Relaxed crystal structures

Li2SrCoO4 (I-42m), relaxed in r2SCAN:
{"group": "I-42m", "cell": {"a": 5.287, "c": 6.722}, "sites": [["Li", "4d", 0, 0.5, 0.25], ["Sr", "2a", 0, 0, 0], ["Co", "2b", 0, 0, 0.5], ["O", "8i", 0.1957, 0.1957, 0.3443]]}

Sr2Cu(PO4)2 (C2/m), relaxed in r2SCAN:
{"group": "C2/m", "cell": {"a": 11.535, "b": 5.081, "c": 6.577, "beta": 106.52}, "sites": [["Sr", "4i", 0.3287, 0, 0.2836], ["Cu", "2a", 0, 0, 0], ["P", "4i", 0.3576, 0, 0.7914], ["O", "4i", 0.2288, 0, 0.6403], ["O", "4i", 0.451, 0, 0.6696], ["O", "8j", 0.1301, 0.2547, 0.061]]}

Sr3CaRu2O9 (P21/c), relaxed in r2SCAN:
{"group": "P2_1/c", "cell": {"a": 14.018, "b": 5.702, "c": 9.85, "beta": 89.99}, "sites": [["Sr", "4e", 0.0834, 0.0298, 0.6669], ["Sr", "4e", 0.2517, 0.5323, 0.4943], ["Sr", "4e", 0.4124, 0.0297, 0.3326], ["Ca", "2a", 0, 0, 0], ["Ca", "2b", 0.5, 0, 0], ["Ru", "4e", 0.169, 0.5017, 0.8299], ["Ru", "4e", 0.3303, 0.0029, 0.6632], ["O", "4e", 0.0714, 0.1969, 0.3972], ["O", "4e", 0.094, 0.7332, 0.3744], ["O", "4e", 0.115, 0.0132, 0.1554], ["O", "4e", 0.2281, 0.5112, 0.0188], ["O", "4e", 0.25, 0.218, 0.7816], ["O", "4e", 0.2719, 0.719, 0.7591], ["O", "4e", 0.3833, 0.2331, 0.0765], ["O", "4e", 0.4053, 0.6992, 0.0547], ["O", "4e", 0.4276, 0.011, 0.797]]}
